Relaxed surfaces of USnPt6 (P4/mmm)

Miller indices refer to the conventional cell with roughly a = 5.8 Å, c = 4.1 Å. A slab's termination, or an adsorbate's site, needn't be the most stable one. Unless it was free, the lattice is the bulk crystal's, which may come from another functional.

A (100) slab (24 Pt, 4 Sn and 4 U atoms, net moment 4.2 μB), relaxed in RPBE:
32
Lattice="5.8412 0 0 0 8.3304 0 0 0 27.1025" pbc="T T F"
Pt 0 0 7.948
Sn 2.921 0 7.901
Pt 1.453 2.037 9.247
Pt 4.388 2.037 9.247
Pt 1.453 6.293 9.247
Pt 4.388 6.293 9.247
Pt 2.921 4.165 10.39
U 0 4.165 10.453
U 0 0 10.64
Pt 2.921 0 11.054
Pt 1.411 2.151 12.088
Pt 4.43 2.151 12.088
Pt 1.411 6.18 12.088
Pt 4.43 6.18 12.088
Sn 2.921 4.165 13.328
Pt 0 0 13.545
Pt 0 4.165 13.557
Sn 2.921 0 13.774
Pt 1.411 2.014 15.015
Pt 4.43 2.014 15.015
Pt 1.411 6.316 15.015
Pt 4.43 6.316 15.015
Pt 2.921 4.165 16.048
U 0 4.165 16.462
U 0 0 16.65
Pt 2.921 0 16.713
Pt 1.453 2.128 17.855
Pt 4.388 2.128 17.855
Pt 1.453 6.202 17.855
Pt 4.388 6.202 17.855
Pt 0 4.165 19.154
Sn 2.921 4.165 19.201

A (100) slab with H added as an adsorbate (1 H, 24 Pt, 4 Sn and 4 U atoms, net moment 4.5 μB), relaxed in RPBE with the first 22 atoms held:
33
Lattice="5.8412 0 0 0 8.3304 0 0 0 27.1025" pbc="T T F"
Pt 0 0 6.698
Sn 2.921 0 6.651
Pt 1.453 2.037 7.997
Pt 4.388 2.037 7.997
Pt 1.453 6.293 7.997
Pt 4.388 6.293 7.997
Pt 2.921 4.165 9.14
U 0 4.165 9.203
U 0 0 9.39
Pt 2.921 0 9.804
Pt 1.411 2.151 10.838
Pt 4.43 2.151 10.838
Pt 1.411 6.18 10.838
Pt 4.43 6.18 10.838
Sn 2.921 4.165 12.078
Pt 0 0 12.295
Pt 0 4.165 12.307
Sn 2.921 0 12.524
Pt 1.411 2.014 13.765
Pt 4.43 2.014 13.765
Pt 1.411 6.316 13.765
Pt 4.43 6.316 13.765
Pt 2.923 4.161 14.815
U 5.832 4.156 15.216
U 0.005 0.008 15.366
Pt 2.931 8.325 15.476
Pt 1.537 2.141 16.587
Pt 1.401 6.225 16.62
Pt 4.39 6.205 16.609
Pt 4.417 2.034 16.71
Pt 5.806 4.099 17.934
Sn 2.845 4.278 17.916
H 5.231 2.404 18.243

A (100) slab with H added as an adsorbate (1 H, 24 Pt, 4 Sn and 4 U atoms, net moment 4.6 μB), relaxed in RPBE with the first 22 atoms held:
33
Lattice="5.8412 0 0 0 8.3304 0 0 0 27.1025" pbc="T T F"
Pt 0 0 6.698
Sn 2.921 0 6.651
Pt 1.453 2.037 7.997
Pt 4.388 2.037 7.997
Pt 1.453 6.293 7.997
Pt 4.388 6.293 7.997
Pt 2.921 4.165 9.14
U 0 4.165 9.203
U 0 0 9.39
Pt 2.921 0 9.804
Pt 1.411 2.151 10.838
Pt 4.43 2.151 10.838
Pt 1.411 6.18 10.838
Pt 4.43 6.18 10.838
Sn 2.921 4.165 12.078
Pt 0 0 12.295
Pt 0 4.165 12.307
Sn 2.921 0 12.524
Pt 1.411 2.014 13.765
Pt 4.43 2.014 13.765
Pt 1.411 6.316 13.765
Pt 4.43 6.316 13.765
Pt 2.921 4.144 14.838
U 0 4.174 15.234
U 0 0.018 15.34
Pt 2.921 0.043 15.474
Pt 1.459 6.274 16.603
Pt 4.382 6.274 16.603
Pt 1.491 2.147 16.705
Pt 4.35 2.147 16.705
H 0 1.573 17.528
Pt 0 4.297 17.912
Sn 2.921 4.284 17.939

A (100) slab with H added as an adsorbate (1 H, 24 Pt, 4 Sn and 4 U atoms, net moment 4.5 μB), relaxed in RPBE with the first 22 atoms held:
33
Lattice="5.8412 0 0 0 8.3304 0 0 0 27.1025" pbc="T T F"
Pt 0 0 6.698
Sn 2.921 0 6.651
Pt 1.453 2.037 7.997
Pt 4.388 2.037 7.997
Pt 1.453 6.293 7.997
Pt 4.388 6.293 7.997
Pt 2.921 4.165 9.14
U 0 4.165 9.203
U 0 0 9.39
Pt 2.921 0 9.804
Pt 1.411 2.151 10.838
Pt 4.43 2.151 10.838
Pt 1.411 6.18 10.838
Pt 4.43 6.18 10.838
Sn 2.921 4.165 12.078
Pt 0 0 12.295
Pt 0 4.165 12.307
Sn 2.921 0 12.524
Pt 1.411 2.014 13.765
Pt 4.43 2.014 13.765
Pt 1.411 6.316 13.765
Pt 4.43 6.316 13.765
Pt 2.95 4.14 14.843
U 0.017 4.167 15.22
U 5.787 0.014 15.378
Pt 2.863 8.316 15.442
Pt 1.398 2.099 16.614
Pt 1.39 6.248 16.619
Pt 4.344 6.214 16.598
Pt 4.253 2.055 16.688
Sn 2.844 4.244 17.907
Pt 5.789 4.174 17.886
H 4.574 1.44 18.111

A (100) slab with S added as an adsorbate (24 Pt, 1 S, 4 Sn and 4 U atoms, net moment 4.1 μB), relaxed in RPBE with the first 22 atoms held:
33
Lattice="5.8412 0 0 0 8.3304 0 0 0 27.1025" pbc="T T F"
Pt 0 0 6.698
Sn 2.921 0 6.651
Pt 1.453 2.037 7.997
Pt 4.388 2.037 7.997
Pt 1.453 6.293 7.997
Pt 4.388 6.293 7.997
Pt 2.921 4.165 9.14
U 0 4.165 9.203
U 0 0 9.39
Pt 2.921 0 9.804
Pt 1.411 2.151 10.838
Pt 4.43 2.151 10.838
Pt 1.411 6.18 10.838
Pt 4.43 6.18 10.838
Sn 2.921 4.165 12.078
Pt 0 0 12.295
Pt 0 4.165 12.307
Sn 2.921 0 12.524
Pt 1.411 2.014 13.765
Pt 4.43 2.014 13.765
Pt 1.411 6.316 13.765
Pt 4.43 6.316 13.765
Pt 2.921 4.126 14.9
U 0 4.208 15.204
U 0 0.03 15.437
Pt 2.921 0.047 15.377
Pt 1.548 2.251 16.641
Pt 4.293 2.251 16.641
Pt 1.479 6.276 16.567
Pt 4.362 6.276 16.567
S 0 0.966 17.91
Pt 0 4.36 17.897
Sn 2.921 4.361 18.019
